Relaxed structures from a DFT study of a vacancy of O next to a vacancy of O in In2O3 (Ia-3)

They can include metastable forms and reference structures, such as a clean host or a free molecule. Learned potentials proposed many of the starting structures, and made any amorphous part.

A periodic cell (In64O94, charge +4), relaxed in HSE06:
158
Lattice="-10.1395 0 10.1395 -10.1395 0 -10.1395 0 -10.1395 -10.1395" pbc="T T T"
In -10.463 -10.126 -17.743
O -8.915 -9.001 -16.785
O -11.691 -8.925 -16.325
In -10.138 -7.592 -15.558
In -7.603 -9.802 -15.212
O -13.632 -8.943 -14.064
O -9.033 -8.569 -14.014
O -11.257 -6.653 -13.986
O -6.253 -9.034 -13.649
In -9.79 -10.121 -12.66
In -4.679 -10.132 -12.702
In -12.702 -7.585 -12.659
In -7.573 -7.574 -12.73
In -10.5 -5.039 -12.693
O -8.901 -6.115 -11.74
O -11.293 -8.991 -11.482
O -8.536 -8.902 -11.319
O -14.094 -8.605 -11.33
O -3.95 -8.582 -11.35
O -6.183 -6.631 -11.338
O -11.257 -3.501 -11.338
O -11.706 -6.261 -11.245
In -10.052 -7.497 -10.64
In -12.727 -9.88 -10.201
In -7.583 -5.391 -10.152
In -2.521 -9.8 -10.14
In -12.674 -4.703 -10.135
In -15.201 -7.578 -9.831
In -5.053 -7.596 -9.817
In -10.14 -2.528 -9.799
O -6.636 -8.95 -9.052
O -16.677 -8.936 -9.025
O -13.623 -6.283 -9.013
O -3.532 -6.258 -9.012
O -8.603 -3.936 -9.016
O -11.693 -1.186 -9.011
O -1.108 -8.56 -8.943
O -9.197 -6.786 -8.917
O -14.128 -3.475 -8.934
O -13.795 -9.05 -8.573
O -3.889 -9.028 -8.589
O -16.394 -6.155 -8.594
O -6.324 -6.205 -8.588
O -11.359 -3.948 -8.572
O -8.932 -1.126 -8.571
In -5.412 -10.134 -7.6
In -17.715 -7.578 -7.597
In -7.623 -7.632 -7.635
In -2.537 -7.61 -7.606
In -9.841 -5.08 -7.612
In -4.772 -5.11 -7.586
In -14.855 -5.044 -7.617
In -7.622 -2.552 -7.601
In -12.663 -2.506 -7.592
In -12.826 -7.536 -7.465
O -8.907 -9.21 -6.764
O -11.38 -6.218 -6.641
O -1.21 -6.148 -6.636
O -16.364 -4.016 -6.577
O -6.294 -3.976 -6.64
O -14.024 -1.103 -6.623
O -11.705 -8.936 -6.268
O -16.284 -8.582 -6.281
O -6.23 -8.593 -6.276
O -3.971 -6.665 -6.267
O -9.046 -3.539 -6.256
O -14.163 -6.575 -6.218
O -8.61 -6.323 -6.225
O -18.717 -6.233 -6.183
O -13.626 -3.858 -6.188
O -11.246 -1.539 -6.235
O -6.635 -1.206 -6.174
O -3.561 -3.914 -6.141
In -10.147 -7.575 -5.396
In -5.113 -2.555 -5.398
In -15.172 -2.538 -5.38
In -7.579 -9.836 -5.057
In -2.552 -5.442 -5.052
In -7.629 -4.753 -5.079
In -12.656 -0.315 -5.062
In -12.698 -5.375 -5.029
In -17.746 -4.731 -5.035
In -15.221 -7.607 -4.703
In -5.085 -7.615 -4.733
In -10.135 -2.523 -4.718
O -13.614 -8.932 -3.993
O -16.758 -6.256 -3.961
O -6.659 -6.281 -3.976
O -11.698 -3.858 -3.956
O -1.575 -3.878 -3.964
O -9.028 -8.596 -3.941
O -11.265 -6.627 -3.885
O -16.319 -3.493 -3.864
O -6.202 -3.532 -3.872
O -3.964 -1.58 -3.888
O -14.079 -1.55 -3.861
O -8.574 -1.191 -3.895
O -6.267 -9.033 -3.516
O -14.009 -6.189 -3.486
O -3.891 -6.197 -3.501
O -19.079 -3.954 -3.509
O -8.954 -3.949 -3.492
O -11.333 -1.075 -3.44
In -12.69 -2.553 -2.56
In -12.666 -7.601 -2.523
In -7.611 -7.609 -2.549
In -15.544 -5.062 -2.531
In -10.48 -5.089 -2.548
In -5.422 -5.078 -2.547
In -7.6 -2.562 -2.545
In -17.734 -2.524 -2.523
In -2.541 -2.542 -2.533
In -14.884 -0.009 -2.549
O -11.325 -9.019 -1.569
O -8.943 -6.187 -1.569
O -14.019 -3.956 -1.557
O -3.88 -3.97 -1.56
O -16.384 -1.111 -1.551
O -6.206 -1.148 -1.641
O -6.182 -6.631 -1.214
O -11.273 -3.52 -1.231
O -19.156 -1.562 -1.192
O -8.56 -8.937 -1.117
O -11.701 -6.258 -1.107
O -16.771 -3.865 -1.111
O -6.654 -3.868 -1.103
O -13.622 -1.262 -1.075
O -3.502 -1.201 -1.114
O -8.954 -1.486 -1.034
In -5.067 -2.552 -0.36
In -10.132 -7.597 -0.333
In -15.23 -2.553 -0.324
In -7.414 -0.239 -0.202
In -7.607 -5.406 -0.015
In -12.713 -4.749 -0.015
In -17.731 -0.334 0.006
In -10.169 -2.614 0.232
O -8.594 -3.742 1.128
O -11.248 -0.894 1.05
O -9.012 -6.562 1.198
O -14.091 -3.509 1.215
O -16.323 -1.567 1.21
O -6.347 -1.546 1.162
O -11.347 -3.868 1.548
In -15.541 -0.017 2.537
In -9.812 -5.041 2.556
In -7.455 -2.679 2.577
In -12.732 -2.649 2.616
In -10.513 -0.111 2.783
O -13.988 -1.128 3.47
O -9.007 -3.443 3.85
O -11.302 -1.656 3.892
O -6.635 -1.234 3.923
In -12.719 -0.371 5.095
In -10.124 -2.556 5.459
O -8.573 -1.199 6.19
O -11.338 -1.111 6.609
In -9.798 -0.002 7.612

A periodic cell (In64O94, charge +2), relaxed in HSE06:
158
Lattice="-10.1395 0 10.1395 -10.1395 0 -10.1395 0 -10.1395 -10.1395" pbc="T T T"
O -8.934 -9.036 -16.779
O -11.705 -8.937 -16.326
In -10.14 -7.604 -15.552
In -7.605 -9.797 -15.202
O -13.626 -8.941 -14.067
O -9.03 -8.561 -13.997
O -11.25 -6.647 -13.997
O -6.256 -9.022 -13.641
In -9.793 -10.115 -12.633
In -12.671 -7.598 -12.649
In -7.609 -7.61 -12.648
In -10.486 -5.094 -12.632
O -11.33 -9.014 -11.524
O -8.95 -6.195 -11.521
O -3.953 -8.577 -11.356
O -8.552 -8.946 -11.254
O -14.122 -8.594 -11.342
O -6.157 -6.614 -11.342
O -11.728 -6.262 -11.255
O -11.262 -3.504 -11.323
In -10.141 -7.605 -10.299
In -12.76 -9.863 -10.196
In -7.518 -5.345 -10.195
In -2.531 -9.794 -10.146
In -12.689 -4.72 -10.149
In -15.212 -7.588 -9.819
In -5.068 -7.621 -9.818
In -10.16 -2.531 -9.804
O -16.721 -8.958 -9.024
O -6.645 -8.938 -9.014
O -13.636 -6.27 -9.014
O -3.559 -6.25 -9.024
O -8.63 -4.033 -8.988
O -11.705 -1.181 -9.016
O -1.122 -8.568 -8.942
O -14.102 -3.504 -8.947
O -13.899 -9.008 -8.589
O -3.884 -9.019 -8.587
O -16.396 -6.19 -8.587
O -6.381 -6.201 -8.589
O -11.365 -3.921 -8.563
O -8.944 -1.169 -8.574
In -15.542 -10.138 -7.602
In -17.737 -7.605 -7.605
In -2.542 -7.603 -7.605
In -4.737 -5.07 -7.602
In -14.886 -5.043 -7.611
In -12.696 -2.506 -7.6
In -7.595 -2.539 -7.601
In -10.48 -0.002 -7.6
In -7.515 -7.669 -7.531
In -12.765 -7.54 -7.532
In -9.893 -4.941 -7.495
O -6.276 -3.969 -6.654
O -8.917 -9.031 -6.625
O -11.363 -6.177 -6.625
O -1.206 -6.172 -6.639
O -16.41 -3.963 -6.622
O -14.009 -1.105 -6.622
O -11.672 -8.949 -6.346
O -16.308 -8.578 -6.272
O -3.971 -6.63 -6.272
O -8.608 -6.259 -6.345
O -6.144 -8.605 -6.239
O -14.136 -6.602 -6.24
O -18.714 -6.272 -6.186
O -13.648 -3.866 -6.183
O -3.513 -3.869 -6.183
O -9.019 -3.473 -6.232
O -11.252 -1.562 -6.245
O -6.627 -1.2 -6.183
In -10.14 -7.604 -5.428
In -15.21 -2.534 -5.405
In -5.07 -2.535 -5.411
In -2.536 -5.412 -5.063
In -17.755 -4.739 -5.06
In -7.605 -4.725 -5.077
In -12.664 -0.33 -5.06
In -7.58 -9.825 -5.034
In -12.7 -5.383 -5.035
In -15.229 -7.607 -4.708
In -5.051 -7.601 -4.708
In -10.136 -2.493 -4.687
O -13.611 -8.932 -3.997
O -6.669 -6.276 -3.996
O -9.03 -8.577 -3.895
O -11.249 -6.631 -3.895
O -16.793 -6.267 -3.928
O -11.696 -3.861 -3.948
O -1.568 -3.889 -3.934
O -16.33 -3.504 -3.876
O -6.189 -3.511 -3.888
O -14.089 -1.564 -3.876
O -3.952 -1.558 -3.888
O -8.573 -1.18 -3.933
O -6.268 -9.017 -3.503
O -14.012 -6.191 -3.503
O -3.885 -6.186 -3.502
O -19.081 -3.996 -3.459
O -8.945 -3.957 -3.511
O -11.338 -1.073 -3.46
In -15.533 -5.058 -2.56
In -14.885 -0.01 -2.56
In -12.662 -7.606 -2.539
In -7.617 -7.602 -2.538
In -10.478 -5.066 -2.528
In -5.423 -5.064 -2.545
In -17.746 -2.525 -2.543
In -12.673 -2.544 -2.543
In -7.601 -2.534 -2.536
In -2.54 -2.535 -2.536
In -4.718 -0.005 -2.545
O -11.329 -9.018 -1.567
O -8.951 -6.19 -1.566
O -14.012 -3.96 -1.569
O -3.884 -3.951 -1.572
O -16.407 -1.109 -1.569
O -6.256 -1.118 -1.572
O -6.188 -6.632 -1.217
O -11.257 -3.493 -1.187
O -19.161 -1.576 -1.186
O -9.017 -1.564 -1.183
O -8.57 -8.951 -1.113
O -11.71 -6.257 -1.113
O -6.644 -3.876 -1.121
O -16.755 -3.835 -1.127
O -13.664 -1.234 -1.127
O -3.497 -1.193 -1.121
In -5.07 -2.534 -0.355
In -10.14 -7.604 -0.337
In -15.209 -2.534 -0.346
In -7.609 -5.414 -0.006
In -12.681 -4.724 -0.002
In -17.738 -0.346 -0.002
In -7.591 -0.349 -0.009
In -10.12 -2.538 0.336
O -8.576 -3.887 1.124
O -9.019 -6.641 1.197
O -14.092 -3.492 1.196
O -16.327 -1.577 1.196
O -6.178 -1.564 1.192
O -11.65 -1.037 1.151
O -11.336 -3.9 1.565
O -8.915 -1.148 1.576
In -9.799 -5.068 2.54
In -7.584 -2.562 2.54
In -12.684 -2.53 2.539
In -5.393 -0.026 2.528
In -10.387 -0.127 2.644
O -14.003 -1.1 3.486
O -9.028 -3.507 3.895
O -11.26 -1.595 3.907
O -6.632 -1.202 3.957
In -12.675 -0.344 5.062
In -10.144 -2.575 5.452
O -8.585 -1.208 6.191
O -11.335 -1.112 6.629
In -9.802 -0.003 7.612

A periodic cell (In64O94, charge +4), relaxed in DD-r2SCAN (23.2% exact exchange):
158
Lattice="-10.079 0 10.079 -10.079 0 -10.079 0 -10.079 -10.079" pbc="T T T"
In -10.402 -10.065 -17.638
O -8.861 -8.949 -16.685
O -11.623 -8.869 -16.226
In -10.078 -7.545 -15.466
In -7.559 -9.743 -15.122
O -13.55 -8.888 -13.982
O -8.984 -8.516 -13.928
O -11.188 -6.614 -13.901
O -6.22 -8.981 -13.568
In -7.531 -7.527 -12.655
In -9.736 -10.059 -12.584
In -4.652 -10.071 -12.63
In -12.626 -7.542 -12.583
In -10.438 -5.01 -12.618
O -8.85 -6.077 -11.668
O -11.23 -8.943 -11.413
O -14.013 -8.556 -11.263
O -3.931 -8.53 -11.287
O -6.147 -6.593 -11.274
O -11.188 -3.479 -11.273
O -8.488 -8.844 -11.246
O -11.64 -6.226 -11.175
In -9.997 -7.454 -10.573
In -12.656 -9.825 -10.138
In -2.506 -9.741 -10.081
In -7.541 -5.36 -10.091
In -12.601 -4.674 -10.075
In -15.11 -7.532 -9.772
In -5.023 -7.549 -9.76
In -10.08 -2.513 -9.741
O -16.583 -8.88 -8.975
O -6.597 -8.891 -8.999
O -13.54 -6.247 -8.962
O -3.51 -6.222 -8.962
O -8.552 -3.909 -8.965
O -11.625 -1.181 -8.962
O -1.099 -8.508 -8.888
O -9.145 -6.746 -8.859
O -14.049 -3.451 -8.88
O -13.719 -8.998 -8.521
O -3.863 -8.976 -8.539
O -6.286 -6.162 -8.538
O -16.298 -6.115 -8.543
O -11.294 -3.928 -8.52
O -8.878 -1.116 -8.521
In -5.379 -10.072 -7.557
In -7.572 -7.581 -7.585
In -2.522 -7.564 -7.561
In -17.612 -7.532 -7.554
In -14.767 -5.014 -7.572
In -9.783 -5.047 -7.565
In -7.577 -2.535 -7.556
In -4.741 -5.076 -7.543
In -12.588 -2.49 -7.549
In -12.747 -7.493 -7.424
O -8.846 -9.155 -6.726
O -11.313 -6.179 -6.602
O -1.206 -6.108 -6.598
O -6.259 -3.954 -6.603
O -13.939 -1.094 -6.586
O -16.269 -3.994 -6.539
O -11.63 -8.885 -6.237
O -16.186 -8.529 -6.246
O -6.186 -8.541 -6.239
O -3.95 -6.624 -6.233
O -14.08 -6.536 -6.185
O -8.557 -6.284 -6.184
O -13.544 -3.833 -6.151
O -8.995 -3.514 -6.222
O -11.177 -1.529 -6.201
O -18.607 -6.197 -6.146
O -3.536 -3.886 -6.108
O -6.596 -1.198 -6.136
In -10.086 -7.532 -5.366
In -5.081 -2.539 -5.37
In -15.084 -2.523 -5.35
In -7.53 -9.778 -5.026
In -2.539 -5.407 -5.023
In -12.622 -5.344 -5.003
In -17.641 -4.702 -5.008
In -7.583 -4.724 -5.05
In -12.582 -0.313 -5.034
In -15.131 -7.561 -4.677
In -5.053 -7.57 -4.705
In -10.075 -2.506 -4.691
O -13.531 -8.874 -3.977
O -6.619 -6.245 -3.955
O -8.975 -8.546 -3.917
O -11.195 -6.59 -3.862
O -16.66 -6.219 -3.942
O -1.568 -3.853 -3.944
O -11.627 -3.834 -3.939
O -3.942 -1.569 -3.867
O -8.525 -1.183 -3.875
O -16.221 -3.47 -3.84
O -6.162 -3.508 -3.85
O -14 -1.541 -3.838
O -6.231 -8.981 -3.493
O -3.866 -6.158 -3.479
O -13.925 -6.149 -3.466
O -18.965 -3.933 -3.489
O -8.898 -3.926 -3.472
O -11.271 -1.067 -3.42
In -12.592 -7.556 -2.51
In -7.566 -7.563 -2.534
In -10.417 -5.06 -2.537
In -15.453 -5.032 -2.518
In -5.39 -5.046 -2.533
In -17.631 -2.51 -2.508
In -12.618 -2.541 -2.549
In -7.555 -2.545 -2.531
In -2.527 -2.525 -2.52
In -14.796 -0.011 -2.533
O -11.26 -8.968 -1.561
O -8.888 -6.147 -1.562
O -13.936 -3.937 -1.551
O -3.856 -3.948 -1.553
O -6.171 -1.139 -1.636
O -16.291 -1.103 -1.542
O -6.142 -6.592 -1.209
O -11.204 -3.499 -1.232
O -19.046 -1.553 -1.188
O -8.509 -8.881 -1.11
O -11.631 -6.223 -1.101
O -16.675 -3.842 -1.103
O -6.615 -3.842 -1.095
O -13.542 -1.26 -1.068
O -3.481 -1.195 -1.107
O -8.903 -1.474 -1.031
In -5.038 -2.534 -0.359
In -10.071 -7.552 -0.332
In -15.142 -2.54 -0.324
In -7.37 -0.233 -0.202
In -7.562 -5.373 -0.016
In -12.637 -4.722 -0.018
In -17.627 -0.33 0.006
In -10.108 -2.601 0.225
O -11.193 -0.901 1.048
O -8.54 -3.721 1.115
O -8.962 -6.524 1.191
O -14.009 -3.487 1.206
O -16.223 -1.558 1.204
O -6.309 -1.533 1.152
O -11.279 -3.85 1.533
In -9.755 -5.012 2.538
In -15.449 -0.014 2.52
In -7.412 -2.661 2.557
In -12.652 -2.625 2.591
In -10.44 -0.116 2.763
O -13.902 -1.117 3.445
O -8.957 -3.42 3.821
O -11.232 -1.649 3.867
O -6.597 -1.227 3.899
In -12.641 -0.368 5.059
In -10.066 -2.542 5.425
O -8.522 -1.195 6.147
O -11.272 -1.1 6.569
In -9.74 -0.001 7.565

A periodic cell (In64O94, charge +2), relaxed in DD-r2SCAN (23.2% exact exchange):
158
Lattice="-10.079 0 10.079 -10.079 0 -10.079 0 -10.079 -10.079" pbc="T T T"
O -8.878 -8.985 -16.682
O -11.635 -8.883 -16.229
In -10.079 -7.559 -15.462
In -7.559 -9.738 -15.113
O -13.543 -8.888 -13.987
O -8.979 -8.509 -13.915
O -11.18 -6.609 -13.915
O -6.222 -8.969 -13.56
In -9.736 -10.051 -12.559
In -12.592 -7.555 -12.574
In -7.567 -7.563 -12.574
In -10.423 -5.067 -12.558
O -11.261 -8.961 -11.456
O -8.898 -6.158 -11.453
O -14.038 -8.544 -11.276
O -3.933 -8.525 -11.292
O -6.12 -6.574 -11.277
O -11.192 -3.484 -11.26
O -8.5 -8.89 -11.187
O -11.659 -6.228 -11.188
In -10.08 -7.56 -10.226
In -12.682 -9.804 -10.135
In -2.516 -9.737 -10.087
In -7.476 -5.314 -10.134
In -12.614 -4.694 -10.091
In -5.04 -7.577 -9.762
In -15.119 -7.542 -9.762
In -10.099 -2.519 -9.747
O -16.621 -8.902 -8.975
O -6.606 -8.883 -8.963
O -13.554 -6.235 -8.963
O -3.538 -6.216 -8.975
O -11.635 -1.178 -8.967
O -1.113 -8.518 -8.889
O -8.58 -4.005 -8.936
O -14.021 -3.483 -8.895
O -13.814 -8.957 -8.537
O -3.859 -8.969 -8.538
O -6.345 -6.162 -8.537
O -16.3 -6.15 -8.538
O -11.301 -3.903 -8.514
O -8.889 -1.16 -8.525
In -15.447 -10.077 -7.559
In -17.631 -7.56 -7.562
In -2.528 -7.559 -7.562
In -14.797 -5.013 -7.567
In -4.711 -5.042 -7.559
In -12.621 -2.491 -7.558
In -7.551 -2.524 -7.557
In -10.417 -0.002 -7.557
In -7.473 -7.623 -7.487
In -12.686 -7.495 -7.488
In -9.838 -4.914 -7.451
O -8.86 -8.981 -6.581
O -11.299 -6.138 -6.582
O -1.201 -6.134 -6.603
O -16.313 -3.943 -6.584
O -6.241 -3.948 -6.616
O -13.924 -1.096 -6.584
O -11.601 -8.896 -6.307
O -8.558 -6.223 -6.306
O -6.104 -8.555 -6.205
O -16.208 -8.526 -6.238
O -14.055 -6.563 -6.205
O -3.95 -6.593 -6.238
O -8.968 -3.451 -6.198
O -11.182 -1.555 -6.213
O -18.602 -6.236 -6.149
O -13.565 -3.841 -6.145
O -3.492 -3.846 -6.145
O -6.588 -1.194 -6.145
In -10.079 -7.559 -5.393
In -15.119 -2.52 -5.374
In -5.04 -2.52 -5.38
In -7.534 -9.768 -5.005
In -12.625 -5.35 -5.005
In -2.521 -5.381 -5.034
In -17.649 -4.711 -5.032
In -7.561 -4.698 -5.049
In -12.588 -0.328 -5.032
In -15.139 -7.561 -4.681
In -5.02 -7.557 -4.681
In -10.076 -2.478 -4.661
O -13.53 -8.876 -3.978
O -6.63 -6.242 -3.978
O -8.979 -8.526 -3.869
O -11.18 -6.592 -3.869
O -16.695 -6.231 -3.907
O -1.559 -3.866 -3.914
O -11.625 -3.836 -3.929
O -16.231 -3.482 -3.852
O -6.15 -3.49 -3.865
O -14.008 -1.557 -3.852
O -3.93 -1.55 -3.865
O -8.521 -1.173 -3.914
O -6.232 -8.967 -3.481
O -13.927 -6.152 -3.481
O -3.859 -6.149 -3.482
O -8.889 -3.937 -3.491
O -18.965 -3.976 -3.44
O -11.273 -1.063 -3.44
In -12.588 -7.561 -2.524
In -7.571 -7.558 -2.524
In -15.442 -5.028 -2.545
In -10.415 -5.036 -2.513
In -5.39 -5.035 -2.533
In -17.64 -2.51 -2.53
In -12.598 -2.529 -2.53
In -7.556 -2.518 -2.523
In -2.524 -2.521 -2.523
In -14.795 -0.011 -2.545
In -4.69 -0.005 -2.533
O -11.264 -8.968 -1.56
O -8.895 -6.151 -1.559
O -13.927 -3.939 -1.56
O -3.859 -3.931 -1.566
O -16.311 -1.1 -1.56
O -6.221 -1.108 -1.566
O -6.147 -6.593 -1.213
O -11.188 -3.471 -1.183
O -19.049 -1.568 -1.183
O -8.967 -1.555 -1.181
O -8.519 -8.896 -1.104
O -11.64 -6.223 -1.104
O -6.604 -3.851 -1.114
O -16.657 -3.81 -1.119
O -13.58 -1.229 -1.119
O -3.476 -1.188 -1.114
In -5.04 -2.52 -0.355
In -10.079 -7.559 -0.336
In -15.119 -2.52 -0.344
In -7.564 -5.381 -0.008
In -12.605 -4.697 -0.002
In -17.633 -0.343 -0.002
In -7.545 -0.346 -0.012
In -10.06 -2.521 0.332
O -8.524 -3.861 1.112
O -11.579 -1.034 1.143
O -8.968 -6.601 1.19
O -14.011 -3.472 1.19
O -16.227 -1.567 1.19
O -6.138 -1.556 1.184
O -11.27 -3.88 1.554
O -8.858 -1.136 1.565
In -9.742 -5.037 2.522
In -12.608 -2.516 2.522
In -7.538 -2.548 2.521
In -5.362 -0.026 2.512
In -10.321 -0.125 2.628
O -13.917 -1.092 3.463
O -8.976 -3.485 3.867
O -11.191 -1.589 3.881
O -6.593 -1.198 3.934
In -12.598 -0.342 5.029
In -10.083 -2.562 5.418
O -8.534 -1.204 6.15
O -11.27 -1.103 6.588
In -9.744 -0.004 7.566

A periodic cell (In64O94, charge +4), relaxed in r2SCAN:
158
Lattice="-10.1569 0 10.1569 -10.1569 0 -10.1569 0 -10.1569 -10.1569" pbc="T T T"
In -10.483 -10.143 -17.774
O -8.933 -9.017 -16.814
O -11.715 -8.94 -16.353
In -10.157 -7.605 -15.585
In -7.618 -9.819 -15.237
O -13.654 -8.958 -14.089
O -9.053 -8.583 -14.035
O -11.277 -6.666 -14.01
O -6.267 -9.05 -13.67
In -7.591 -7.587 -12.751
In -9.812 -10.139 -12.679
In -4.689 -10.149 -12.726
In -12.723 -7.6 -12.68
In -10.518 -5.05 -12.715
O -8.921 -6.129 -11.761
O -11.318 -9.015 -11.502
O -3.959 -8.595 -11.372
O -6.197 -6.646 -11.359
O -11.275 -3.506 -11.359
O -8.555 -8.916 -11.331
O -14.121 -8.62 -11.35
O -11.73 -6.274 -11.261
In -10.076 -7.514 -10.649
In -12.759 -9.899 -10.214
In -2.526 -9.815 -10.159
In -7.601 -5.404 -10.168
In -12.697 -4.709 -10.153
In -15.228 -7.591 -9.846
In -5.061 -7.607 -9.835
In -10.157 -2.533 -9.816
O -6.648 -8.96 -9.064
O -16.717 -8.95 -9.043
O -1.109 -8.572 -8.958
O -13.643 -6.293 -9.031
O -3.534 -6.269 -9.03
O -8.615 -3.937 -9.033
O -11.716 -1.189 -9.03
O -9.202 -6.788 -8.932
O -14.154 -3.478 -8.95
O -13.84 -9.064 -8.588
O -3.894 -9.043 -8.603
O -16.422 -6.165 -8.608
O -6.328 -6.21 -8.602
O -11.378 -3.955 -8.585
O -8.948 -1.125 -8.585
In -5.42 -10.15 -7.615
In -17.748 -7.591 -7.612
In -7.627 -7.636 -7.644
In -2.541 -7.622 -7.619
In -14.881 -5.053 -7.63
In -9.856 -5.084 -7.623
In -4.772 -5.11 -7.603
In -7.634 -2.554 -7.615
In -12.685 -2.51 -7.607
In -12.841 -7.553 -7.487
O -8.918 -9.215 -6.775
O -11.396 -6.228 -6.657
O -6.302 -3.982 -6.654
O -1.212 -6.16 -6.649
O -16.395 -4.021 -6.592
O -14.048 -1.104 -6.638
O -11.724 -8.956 -6.287
O -16.315 -8.594 -6.292
O -6.236 -8.605 -6.285
O -3.978 -6.674 -6.28
O -9.061 -3.539 -6.268
O -14.186 -6.59 -6.233
O -8.619 -6.329 -6.234
O -18.749 -6.245 -6.194
O -13.648 -3.865 -6.201
O -3.554 -3.911 -6.164
O -11.264 -1.543 -6.249
O -6.648 -1.206 -6.184
In -10.162 -7.593 -5.412
In -5.115 -2.558 -5.414
In -15.201 -2.544 -5.393
In -7.589 -9.852 -5.064
In -2.557 -5.446 -5.065
In -7.639 -4.758 -5.088
In -12.679 -0.317 -5.072
In -12.72 -5.388 -5.043
In -17.777 -4.738 -5.047
In -15.248 -7.62 -4.713
In -5.091 -7.627 -4.74
In -10.153 -2.525 -4.727
O -13.636 -8.945 -4.005
O -16.79 -6.267 -3.972
O -6.67 -6.291 -3.984
O -11.718 -3.866 -3.969
O -1.581 -3.883 -3.973
O -9.042 -8.61 -3.947
O -11.283 -6.644 -3.896
O -16.348 -3.497 -3.872
O -6.209 -3.533 -3.881
O -14.106 -1.555 -3.871
O -3.971 -1.582 -3.896
O -8.59 -1.191 -3.9
O -6.277 -9.048 -3.519
O -14.034 -6.199 -3.493
O -3.896 -6.205 -3.506
O -19.113 -3.963 -3.514
O -8.968 -3.955 -3.498
O -11.357 -1.078 -3.447
In -7.624 -7.621 -2.554
In -10.498 -5.1 -2.558
In -5.431 -5.085 -2.553
In -12.715 -2.561 -2.569
In -14.91 -0.011 -2.554
In -12.688 -7.615 -2.531
In -15.574 -5.072 -2.538
In -7.613 -2.565 -2.548
In -17.768 -2.53 -2.528
In -2.546 -2.544 -2.539
O -11.346 -9.036 -1.574
O -8.957 -6.196 -1.575
O -14.045 -3.965 -1.566
O -3.886 -3.976 -1.566
O -16.417 -1.113 -1.557
O -6.221 -1.148 -1.646
O -6.191 -6.644 -1.217
O -11.293 -3.526 -1.241
O -19.192 -1.565 -1.196
O -8.574 -8.951 -1.121
O -11.721 -6.271 -1.113
O -16.806 -3.874 -1.114
O -6.665 -3.873 -1.106
O -13.649 -1.267 -1.083
O -3.508 -1.202 -1.116
O -8.976 -1.489 -1.035
In -5.077 -2.554 -0.361
In -10.149 -7.61 -0.336
In -15.26 -2.56 -0.329
In -7.431 -0.238 -0.196
In -7.619 -5.416 -0.016
In -12.734 -4.758 -0.02
In -17.763 -0.334 0.005
In -10.186 -2.626 0.231
O -8.604 -3.757 1.125
O -11.314 -0.931 1.069
O -9.03 -6.578 1.199
O -14.113 -3.51 1.209
O -16.35 -1.571 1.211
O -6.354 -1.548 1.162
O -11.363 -3.886 1.545
In -15.571 -0.014 2.54
In -9.829 -5.052 2.559
In -7.476 -2.677 2.577
In -12.744 -2.632 2.597
In -10.518 -0.116 2.778
O -14.013 -1.125 3.472
O -9.026 -3.447 3.855
O -11.317 -1.659 3.899
O -6.65 -1.233 3.928
In -12.738 -0.37 5.097
In -10.144 -2.56 5.468
O -8.587 -1.202 6.197
O -11.358 -1.11 6.622
In -9.815 -0.001 7.623
